Crystal record: La2W4Si3GeC2 (I4mm)

La2W4Si3GeC2 was built from LaW2Si2C (P4/mmm; itself a constructed crystal) by replacing 25% of the Si by Ge in an ordered pattern.

How was it computed?
The geometry is from r2SCAN (our DFT code, 500 eV cutoff) under symmetry constraints. Values from PBEsol (our DFT code) and the machine-learned potential PET-OMAD-S follow a separate relaxation.

Computing times, on virtual CPUs of a shared AMD EPYC server
Method | k-points | One run
r2SCAN (our DFT code) | 6×6×6 | 68 s on 1 CPU
PBEsol (our DFT code) | 6×6×6 | 37 s on 1 CPU
MS1 (VASP) | 6×6×6 | not given
r2SCAN+SOC (our DFT code) | 6×6×6 | 72 s on 2 CPUs
PET-OMAD-S | n/a | under 1 s on 1 CPU
One run is the wall time to compute the 12-atom cell from scratch, at fixed geometry with those k-points, plus any analysis of its bands, orbitals and charges, which differs between methods.

The formation energy's elemental references include diamond-cubic C. The density of states is a broadened average over interpolated bands, and can be 20% or more from the value at the Fermi level itself.

Where are the atoms?
The crystal is tetragonal (I4mm). Its primitive cell in extended XYZ format, in Å:
12
Lattice="-4.2325 4.2325 0 -4.2325 -4.2325 0 4.2325 0 5.5333" pbc="T T T"
C 0 0 2.739
C -4.233 0 2.739
Ge -2.116 -2.116 1.183
Si -2.116 2.116 1.253
Si -2.116 -2.116 4.313
Si -2.116 2.116 4.247
La 0 0 0.006
La -4.233 0 0.006
W -0.006 2.116 2.795
W 0.006 -2.116 2.795
W 2.116 -0.006 2.795
W -2.116 0.006 2.795

What is known of its stability?
At 0 K, r2SCAN finds no imaginary vibration at the zone centre.

What does the calculation predict?
Property | Method and value
Formation energy (eV/atom) | r2SCAN gives −0.425, PBEsol gives −0.442, PET-OMAD-S gives −0.390
Volume per atom (Å³) | r2SCAN gives 16.52, PBEsol gives 16.18, PET-OMAD-S gives 16.25
Bulk modulus (GPa) | PBEsol gives 189, PET-OMAD-S gives 165
Density of states within 0.4 eV of E_F (states/eV per atom) | r2SCAN gives 0.40, PBEsol gives 0.44

It has no band gap in r2SCAN.